Relaxed structures from a DFT study of the N vacancy at the threading screw (c-type) dislocation in AlN (P63mc)

They can include metastable forms and reference structures, such as a clean host or a free molecule. Learned potentials proposed many of the starting structures, and made any amorphous part.

The defect in the dipole's cell (Al336N335, net moment 1 μB), relaxed in r2SCAN:
671
Lattice="17.0646 -18.8737 2.4891 20.2065 18.8737 -2.4891 0 0 9.9566" pbc="T T T"
N 26.645 11.684 -1.415
N 17.37 11.685 -1.319
N 15.809 14.368 -1.296
N 20.458 11.695 -1.198
N 23.553 11.696 -1.232
N 18.901 14.409 -1.089
Al 14.231 9.889 -1.015
N 22.005 14.405 -1.045
Al 26.672 9.882 -0.871
Al 15.801 7.223 -0.818
Al 17.35 9.888 -0.759
Al 15.786 12.559 -0.818
N 20.44 17.109 -0.794
Al 25.115 7.194 -0.742
Al 23.562 9.89 -0.686
Al 25.12 12.58 -0.672
Al 17.346 4.504 -0.552
Al 18.9 7.192 -0.642
Al 22.007 7.192 -0.616
Al 20.454 9.889 -0.647
Al 18.898 12.587 -0.614
Al 22.009 12.586 -0.569
Al 20.451 4.499 -0.461
Al 23.565 4.498 -0.513
Al 17.328 15.277 -0.5
Al 20.45 15.279 -0.385
Al 18.9 1.809 -0.227
Al 22.006 1.808 -0.219
N 4.912 4.511 -0.109
N 31.198 1.88 -0.042
Al 23.516 -0.88 0.118
Al 1.797 0.888 0.087
Al 4.895 0.887 0.089
Al 35.951 0.885 0.13
N 7.979 4.619 0.097
Al 14.12 -0.922 0.201
Al 32.752 0.93 0.242
N 9.332 2.078 0.173
N 32.821 4.519 0.191
Al 26.546 -0.914 0.29
Al 7.938 0.931 0.25
N 9.598 7.212 0.405
Al 15.771 -3.58 0.495
Al 25.086 -3.589 0.526
Al 6.452 3.6 0.48
N 11.069 -4.5 0.601
Al 29.547 -1.227 0.602
N 11.158 4.507 0.59
N 11.157 9.899 0.55
N 29.773 -4.515 0.691
Al 11.061 1.502 0.674
N 29.684 4.51 0.664
Al 12.669 -3.528 0.825
Al 7.978 6.354 0.809
N 12.709 7.207 0.764
Al 26.607 -6.336 0.898
Al 31.296 3.539 0.868
Al 9.446 3.775 0.883
N 28.183 7.202 0.88
N 14.259 9.901 0.887
Al 28.089 -3.736 0.958
N 12.871 1.963 1.04
N 26.633 9.883 1.028
N 7.979 -4.484 1.057
N 26.591 4.531 1.133
N 14.28 4.555 1.101
N 15.816 7.211 1.083
N 17.363 9.897 1.14
N 15.814 12.592 1.078
Al 11.133 -6.284 1.179
N 31.289 -1.842 1.203
N 9.562 -1.735 1.223
Al 11.117 6.307 1.17
N 25.072 7.204 1.154
N 23.539 9.902 1.214
N 25.092 12.599 1.23
Al 9.574 -8.99 1.318
Al 29.736 -6.299 1.281
N 4.901 -4.473 1.349
N 17.344 4.474 1.348
Al 29.778 6.289 1.268
N 18.9 7.183 1.258
N 21.99 7.189 1.286
Al 12.672 9 1.324
N 20.45 9.897 1.253
N 18.908 12.607 1.285
N 21.999 12.605 1.331
N 28.003 1.879 1.379
N 20.438 4.476 1.44
N 23.529 4.487 1.389
N 17.359 15.312 1.395
Al 9.567 -3.617 1.512
N 6.428 -1.772 1.529
Al 28.223 8.988 1.467
Al 14.224 11.687 1.485
N 20.453 15.306 1.514
Al 8.018 -6.299 1.552
Al 31.27 -3.624 1.637
N 34.369 -1.747 1.639
N 15.767 1.749 1.583
N 25.013 1.79 1.569
Al 12.702 3.682 1.561
Al 28.173 3.703 1.623
Al 14.235 6.345 1.58
Al 26.649 6.326 1.646
Al 15.787 9.005 1.628
N 3.346 -1.767 1.67
N 18.875 1.769 1.674
N 21.97 1.773 1.683
Al 25.103 8.994 1.723
Al 26.654 11.655 1.668
Al 17.334 6.296 1.818
Al 18.895 8.987 1.806
Al 22.001 8.992 1.84
Al 17.347 11.681 1.756
Al 23.556 11.687 1.847
Al 15.794 14.357 1.757
Al 6.469 -3.607 1.917
Al 15.771 3.607 1.918
Al 20.444 6.293 1.918
Al 23.549 6.301 1.868
Al 20.45 11.686 1.878
N 17.305 -0.93 1.994
N 20.427 -0.924 1.986
N 23.534 -0.925 2.025
Al 29.263 0.697 1.959
N 1.792 0.927 1.988
N 4.898 0.933 1.995
N 35.94 0.931 2.026
Al 25.093 3.622 1.968
Al 18.894 14.381 1.987
Al 22.005 14.38 2.032
Al 3.358 -3.598 2.078
N 14.097 -0.976 2.121
N 7.943 0.944 2.115
Al 18.881 3.601 2.08
Al 21.989 3.603 2.095
Al 7.882 -0.883 2.224
N 26.589 -0.906 2.156
Al 10.672 -0.716 2.204
Al 14.136 0.947 2.19
N 32.745 0.972 2.158
N 18.864 -14.374 2.327
N 18.876 -3.611 2.261
N 21.993 -3.61 2.281
Al 4.891 -0.908 2.336
Al 32.746 -0.922 2.252
Al 17.314 0.91 2.339
Al 26.477 0.926 2.271
Al 20.447 17.072 2.278
N 15.738 -14.374 2.415
N 20.433 -6.293 2.44
N 15.755 -3.618 2.39
N 25.112 -3.607 2.432
Al 1.793 -0.906 2.376
Al 35.941 -0.906 2.372
Al 20.423 0.91 2.374
Al 23.508 0.917 2.37
N 10.971 1.001 2.434
N 6.471 3.625 2.386
N 17.312 -11.687 2.509
N 20.425 -11.676 2.483
N 18.874 -8.988 2.518
N 17.32 -6.299 2.491
N 23.551 -6.294 2.54
N 23.523 -11.64 2.606
N 15.766 -9.001 2.629
N 21.983 -8.973 2.554
N 14.196 -11.675 2.684
N 25.104 -8.984 2.739
N 14.21 -6.338 2.69
N 12.64 -3.68 2.73
Al 15.744 -1.768 2.73
Al 18.872 -1.781 2.668
Al 21.983 -1.78 2.687
Al 3.348 1.785 2.672
N 9.551 3.7 2.743
N 8.024 6.331 2.708
N 26.659 -6.302 2.799
N 28.212 -3.642 2.827
Al 25.081 -1.771 2.811
Al 6.432 1.789 2.774
Al 34.383 1.772 2.772
N 31.265 3.659 2.771
Al 17.311 -15.293 2.869
Al 20.418 -15.292 2.852
N 12.642 -8.99 2.882
Al 20.434 -4.475 2.915
Al 14.198 -15.294 3.024
Al 18.873 -12.595 3.029
N 11.074 -11.673 2.988
Al 17.331 -4.479 2.967
Al 23.542 -4.474 3.002
Al 9.49 1.854 3.046
Al 4.904 4.489 2.966
Al 15.769 -12.596 3.126
Al 21.969 -12.582 3.079
Al 17.333 -9.898 3.141
Al 20.428 -9.884 3.106
Al 18.884 -7.183 3.07
Al 21.981 -7.171 3.1
N 11.086 -6.3 3.079
Al 28.222 -1.773 3.066
N 11.158 6.282 3.071
Al 23.517 -9.863 3.225
N 9.534 -8.985 3.216
Al 15.792 -7.205 3.192
N 29.785 -6.268 3.185
Al 14.245 -4.538 3.176
Al 7.975 4.527 3.228
Al 32.871 4.514 3.235
N 29.738 6.309 3.17
N 12.71 8.977 3.224
Al 14.229 -9.891 3.32
Al 25.079 -7.184 3.282
Al 26.622 -4.489 3.289
Al 12.729 -1.957 3.317
Al 31.339 1.893 3.274
Al 12.667 -12.585 3.368
N 9.425 -3.721 3.382
N 28.193 8.993 3.367
N 14.27 11.675 3.383
Al 26.634 -9.871 3.479
Al 12.681 -7.201 3.475
N 7.958 -6.326 3.453
N 31.338 -3.536 3.547
N 12.671 3.526 3.459
N 28.108 3.732 3.487
N 14.25 6.275 3.474
N 26.612 6.329 3.548
Al 9.565 7.198 3.475
N 15.811 8.978 3.527
Al 11.123 -9.893 3.618
Al 28.189 -7.178 3.592
N 25.083 8.997 3.624
Al 11.125 9.894 3.629
N 26.637 11.673 3.569
N 15.856 14.356 3.643
Al 11.103 -4.511 3.666
N 29.611 1.12 3.678
Al 11.073 4.5 3.688
N 17.35 6.269 3.717
N 18.91 8.973 3.705
N 22 8.985 3.741
N 17.378 11.671 3.652
N 23.551 11.701 3.748
Al 9.569 -7.206 3.837
Al 29.721 -4.487 3.784
N 6.429 -3.573 3.827
N 10.965 -1.371 3.8
N 15.787 3.564 3.809
Al 29.768 4.527 3.75
N 20.447 6.274 3.818
N 23.537 6.282 3.77
N 20.461 11.691 3.779
N 25.08 3.583 3.877
Al 12.663 7.193 3.854
N 18.92 14.395 3.888
N 22.013 14.405 3.934
N 3.34 -3.57 3.978
N 18.888 3.573 3.978
N 21.986 3.575 3.995
Al 28.22 7.204 3.952
Al 14.227 9.883 3.967
N 7.904 -0.865 4.071
N 14.128 0.867 4.105
N 26.532 0.872 4.116
Al 26.664 9.879 4.112
Al 7.969 -4.592 4.173
Al 9.288 -2.052 4.206
N 4.88 -0.874 4.236
N 32.809 -0.854 4.171
N 17.311 0.877 4.232
Al 27.977 1.998 4.17
Al 14.199 4.489 4.154
Al 15.777 7.19 4.16
Al 25.095 7.217 4.241
Al 17.345 9.875 4.218
Al 15.804 12.55 4.152
N 20.472 17.106 4.18
N 1.793 -0.876 4.274
N 35.958 -0.871 4.267
N 20.428 0.881 4.273
N 23.521 0.884 4.271
Al 12.464 1.768 4.264
Al 26.626 4.582 4.255
Al 18.888 7.185 4.335
Al 20.45 9.886 4.331
Al 23.555 9.898 4.294
Al 25.12 12.584 4.307
Al 4.902 -4.5 4.427
Al 17.316 4.493 4.424
Al 21.997 7.194 4.364
Al 18.904 12.576 4.364
Al 22.009 12.587 4.41
Al 31.342 -1.906 4.497
Al 20.436 4.497 4.517
Al 23.545 4.504 4.466
Al 17.359 15.26 4.479
N 15.811 -1.824 4.625
N 18.901 -1.809 4.567
N 22.019 -1.807 4.587
N 3.378 1.812 4.573
Al 15.71 1.803 4.603
Al 20.463 15.276 4.592
Al 6.432 -1.806 4.665
N 25.169 -1.803 4.711
Al 34.389 -1.8 4.676
N 6.516 1.812 4.676
Al 18.865 1.807 4.744
Al 25.076 1.816 4.714
N 34.449 1.828 4.667
N 17.307 -15.26 4.768
N 20.423 -15.259 4.753
N 20.452 -4.495 4.816
Al 3.346 -1.805 4.754
Al 21.979 1.81 4.769
N 14.185 -15.256 4.92
N 18.876 -12.576 4.929
N 17.338 -4.506 4.867
N 23.58 -4.493 4.906
N 9.698 1.859 4.903
N 4.937 4.501 4.869
N 15.758 -12.575 5.026
N 21.986 -12.566 4.98
N 17.33 -9.895 5.041
N 20.439 -9.88 5.008
N 18.889 -7.192 4.971
N 22.003 -7.181 5.001
N 28.411 -1.796 4.967
N 23.547 -9.868 5.124
N 15.791 -7.228 5.091
N 14.271 -4.613 5.072
Al 17.354 -0.882 5.066
Al 20.453 -0.883 5.062
Al 23.574 -0.878 5.101
Al 1.819 0.888 5.065
Al 4.934 0.884 5.078
Al 35.994 0.891 5.101
N 31.522 2.054 5.104
N 8.057 4.518 5.118
N 32.894 4.598 5.133
Al 17.304 -17.09 5.174
N 14.209 -9.881 5.219
N 25.12 -7.191 5.18
N 26.708 -4.497 5.179
N 12.916 -2.073 5.15
Al 14.311 -0.927 5.227
Al 26.772 -0.897 5.205
Al 8.127 0.925 5.18
N 12.645 -12.549 5.261
Al 18.896 -3.577 5.34
Al 32.944 0.945 5.276
Al 18.869 -14.393 5.404
N 26.671 -9.882 5.377
N 12.652 -7.204 5.377
Al 22.004 -3.575 5.358
N 9.611 7.197 5.373
Al 15.762 -14.396 5.491
N 11.093 -9.884 5.518
N 28.241 -7.195 5.49
Al 20.44 -6.274 5.519
Al 15.797 -3.595 5.456
Al 25.116 -3.571 5.523
Al 6.477 3.583 5.474
N 11.158 9.883 5.528
Al 17.329 -11.697 5.586
Al 20.425 -11.685 5.56
Al 18.884 -8.985 5.595
Al 21.979 -8.971 5.634
Al 17.344 -6.286 5.565
Al 23.545 -6.272 5.62
N 11.091 -4.5 5.566
Al 29.857 1.363 5.581
N 11.179 4.503 5.581
N 29.741 4.52 5.643
Al 23.514 -11.665 5.692
Al 15.795 -9.005 5.708
N 9.54 -7.197 5.737
N 29.833 -4.499 5.675
Al 11.187 -1.498 5.651
Al 14.229 -11.682 5.757
Al 25.084 -8.979 5.816
Al 14.271 -6.348 5.783
Al 9.579 3.53 5.804
Al 8.018 6.297 5.779
N 12.706 7.191 5.751
Al 26.648 -6.281 5.867
Al 12.803 -3.77 5.859
Al 28.226 -3.52 5.868
Al 31.424 3.729 5.902
N 28.19 7.209 5.853
N 14.262 9.882 5.865
Al 12.68 -8.994 5.96
N 9.376 -1.957 6.018
N 28.08 1.923 5.996
N 14.269 4.486 6.037
N 26.646 9.902 6.011
Al 11.126 -11.677 6.072
Al 11.132 -6.3 6.144
N 7.968 -4.548 6.077
N 15.812 7.188 6.055
N 25.086 7.206 6.141
N 17.372 9.872 6.117
N 15.85 12.537 6.051
N 12.686 1.739 6.202
N 26.628 4.537 6.156
Al 11.114 6.285 6.16
Al 29.781 6.299 6.248
N 18.906 7.176 6.236
N 20.457 9.891 6.232
N 23.547 9.904 6.194
N 25.105 12.61 6.206
Al 9.576 -8.99 6.294
Al 29.741 -6.285 6.271
N 4.902 -4.467 6.327
N 31.442 -1.838 6.334
N 17.347 4.476 6.327
N 21.999 7.184 6.265
Al 12.674 8.987 6.303
N 18.92 12.594 6.266
N 22.009 12.605 6.31
N 20.45 4.472 6.419
N 23.551 4.471 6.367
Al 28.23 8.996 6.445
N 17.383 15.291 6.384
Al 9.546 -3.677 6.538
N 15.819 1.776 6.507
Al 12.681 3.62 6.492
Al 14.23 6.3 6.534
Al 14.236 11.67 6.454
N 20.47 15.303 6.492
Al 8.013 -6.338 6.555
Al 31.342 -3.691 6.641
N 34.463 -1.777 6.579
N 6.479 -1.743 6.561
N 25.141 1.747 6.611
N 18.9 1.771 6.646
Al 28.215 3.631 6.569
Al 26.667 6.33 6.641
Al 15.788 8.987 6.601
Al 26.679 11.687 6.646
N 3.368 -1.764 6.655
N 22.008 1.769 6.668
Al 25.114 9.001 6.704
Al 17.365 11.651 6.737
Al 17.338 6.294 6.796
Al 23.562 6.293 6.845
Al 18.904 8.977 6.785
Al 22.009 8.989 6.818
Al 23.569 11.692 6.824
Al 15.849 14.278 6.76
Al 6.477 -3.601 6.897
Al 15.779 3.61 6.896
Al 20.451 6.289 6.896
Al 20.462 11.681 6.857
N 17.351 -0.929 6.971
N 20.456 -0.923 6.963
N 23.579 -0.931 6.995
N 1.823 0.928 6.966
N 4.944 0.934 6.973
N 35.996 0.932 7.005
Al 25.126 3.603 6.952
Al 18.916 14.371 6.967
Al 22.02 14.381 7.011
N 17.33 -17.058 7.073
Al 3.366 -3.595 7.06
N 26.787 -0.986 7.13
N 14.306 -0.94 7.092
Al 30.159 -0.847 7.116
N 32.959 0.932 7.135
N 8.151 0.98 7.1
Al 18.892 3.601 7.054
Al 22.006 3.599 7.077
N 18.891 -3.611 7.241
Al 8.112 -0.942 7.169
Al 11.576 0.72 7.182
Al 14.366 0.887 7.202
Al 26.791 0.942 7.208
N 18.88 -14.374 7.305
N 22.006 -3.611 7.258
Al 4.932 -0.905 7.319
Al 32.99 -0.897 7.29
Al 17.356 0.912 7.313
Al 23.573 0.909 7.341
N 30.022 0.868 7.297
Al 20.469 17.069 7.262
N 15.766 -14.364 7.391
N 20.44 -6.296 7.419
N 15.779 -3.62 7.362
N 25.124 -3.618 7.418
N 11.277 -0.997 7.412
Al 1.819 -0.905 7.356
Al 35.996 -0.906 7.353
Al 20.452 0.91 7.35
N 6.492 3.621 7.37
N 17.323 -11.683 7.487
N 20.436 -11.681 7.462
N 18.881 -8.989 7.496
N 21.991 -8.984 7.534
N 17.33 -6.301 7.467
N 23.555 -6.298 7.52
N 23.546 -11.674 7.589
N 15.774 -8.992 7.608
Al 18.9 -1.781 7.649
Al 3.377 1.786 7.648
N 14.217 -11.649 7.658
N 25.105 -9.001 7.713
N 14.226 -6.324 7.683
N 12.698 -3.695 7.719
Al 22.008 -1.78 7.66
Al 25.133 -1.765 7.746
Al 6.505 1.772 7.709
N 9.608 3.683 7.71
N 8.037 6.339 7.671
Al 17.329 -15.29 7.847
Al 20.435 -15.293 7.83
N 26.66 -6.342 7.758
N 28.224 -3.709 7.762
Al 15.817 -1.785 7.751
Al 34.458 1.789 7.789
N 31.323 3.661 7.761
N 12.647 -8.98 7.86
Al 17.345 -4.484 7.943
Al 20.444 -4.477 7.894
Al 4.916 4.482 7.947
Al 14.23 -15.275 7.99
Al 18.882 -12.595 8.007
N 11.088 -11.66 7.975
Al 18.89 -7.185 8.049
N 11.091 -6.275 8.045
Al 23.546 -4.476 7.986
Al 12.758 -1.85 8.023
Al 31.359 1.801 8.05
Al 15.78 -12.587 8.102
Al 21.981 -12.593 8.06
Al 17.338 -9.895 8.121
Al 20.433 -9.888 8.085
Al 21.985 -7.178 8.078
N 11.162 6.302 8.062
N 29.734 6.267 8.148
Al 23.526 -9.886 8.201
N 9.54 -8.967 8.195
Al 15.802 -7.2 8.179
N 29.784 -6.302 8.17
Al 14.274 -4.522 8.204
Al 26.625 -4.543 8.23
Al 8.003 4.54 8.157
N 12.713 8.987 8.202
Al 14.238 -9.876 8.3
Al 25.078 -7.203 8.254
Al 28.113 -1.984 8.328
Al 9.519 1.96 8.297
Al 32.895 4.502 8.254
N 28.196 8.979 8.345
Al 12.7 -12.542 8.353
Al 12.684 -7.19 8.449
N 7.998 -6.269 8.45
N 9.577 -3.521 8.436
N 12.823 3.726 8.362
N 14.29 6.33 8.435
N 14.267 11.677 8.354
Al 26.635 -9.888 8.454
N 31.447 -3.747 8.5
N 28.194 3.481 8.494
N 26.646 6.277 8.535
Al 9.566 7.2 8.458
N 15.821 8.997 8.502
Al 11.126 -9.881 8.6
Al 28.187 -7.197 8.574
Al 11.145 4.514 8.647
N 25.096 8.985 8.601
Al 11.122 9.886 8.607
Al 11.175 -4.494 8.664
N 29.868 -1.458 8.731
Al 29.798 4.466 8.724
N 17.362 6.28 8.699
N 23.548 6.274 8.744
N 18.913 8.98 8.686
N 22.004 8.984 8.719
Al 9.586 -7.187 8.828
Al 29.754 -4.513 8.755
N 6.46 -3.558 8.788
N 11.282 1.375 8.779
N 15.818 3.578 8.806
N 25.095 3.566 8.845
N 20.456 6.275 8.796
Al 12.68 7.207 8.82
Al 28.232 7.187 8.939
N 3.36 -3.569 8.959
N 14.343 0.869 9.05
N 18.907 3.575 8.954
N 22.001 3.575 8.975
Al 8.049 -4.484 9.131
N 8.119 -0.862 9.084
N 32.926 -0.897 9.149
N 26.707 0.844 9.138
Al 9.784 -1.764 9.242
N 4.935 -0.873 9.212
N 17.366 0.878 9.212
N 20.451 0.88 9.248
N 23.553 0.873 9.232
Al 12.959 2.056 9.185
Al 26.68 4.494 9.202
Al 14.28 4.595 9.153
Al 31.508 -2.047 9.3
N 1.815 -0.877 9.255
N 35.986 -0.878 9.254
Al 4.933 -4.489 9.403
N 18.868 -1.808 9.55
N 3.349 1.813 9.547
Al 28.26 1.807 9.466
Al 6.537 -1.799 9.581
N 21.979 -1.811 9.56
N 25.056 -1.822 9.643
N 6.438 1.828 9.605
Al 15.815 1.81 9.643
Al 25.132 1.805 9.627
N 17.322 -15.257 9.748
N 20.437 -15.259 9.73
Al 3.381 -1.802 9.725
N 15.731 -1.808 9.653
Al 34.436 -1.812 9.697
N 34.368 1.808 9.69
N 17.311 -4.498 9.846
N 20.433 -4.496 9.794
N 14.21 -15.251 9.895
N 18.878 -12.573 9.908
N 23.549 -4.505 9.885
N 12.55 -1.856 9.881
N 15.763 -12.568 10.003
N 21.989 -12.573 9.96
N 17.322 -9.885 10.021
N 20.434 -9.881 9.986
N 18.877 -7.189 9.95
N 21.99 -7.186 9.978
Al 20.426 -0.883 10.041
N 23.539 -9.878 10.098
N 15.765 -7.198 10.076
N 26.62 -4.61 10.129
N 14.191 -4.515 10.095
Al 17.314 -0.88 10.055
Al 17.336 -17.087 10.156
N 14.205 -9.877 10.2
N 25.092 -7.225 10.154
N 27.913 -2.082 10.151
N 12.656 -12.559 10.252
N 12.636 -7.197 10.347
Al 18.878 -3.577 10.318
Al 21.983 -3.577 10.336
Al 18.879 -14.391 10.383
N 26.666 -9.887 10.356
Al 15.775 -14.387 10.468
Al 20.427 -11.686 10.538
N 11.088 -9.891 10.498
N 28.223 -7.209 10.477
Al 17.331 -6.278 10.548
Al 20.43 -6.274 10.497
Al 17.33 -11.69 10.565
Al 18.88 -8.982 10.574
Al 21.975 -8.974 10.61
Al 23.531 -6.281 10.595
Al 14.232 -11.679 10.742
Al 23.517 -11.67 10.662
Al 15.784 -8.988 10.688
N 9.542 -7.192 10.725
Al 25.072 -8.996 10.794
Al 14.229 -6.295 10.755
Al 12.675 -8.988 10.938
Al 11.121 -11.692 11.047
N 17.298 -17.063 12.057
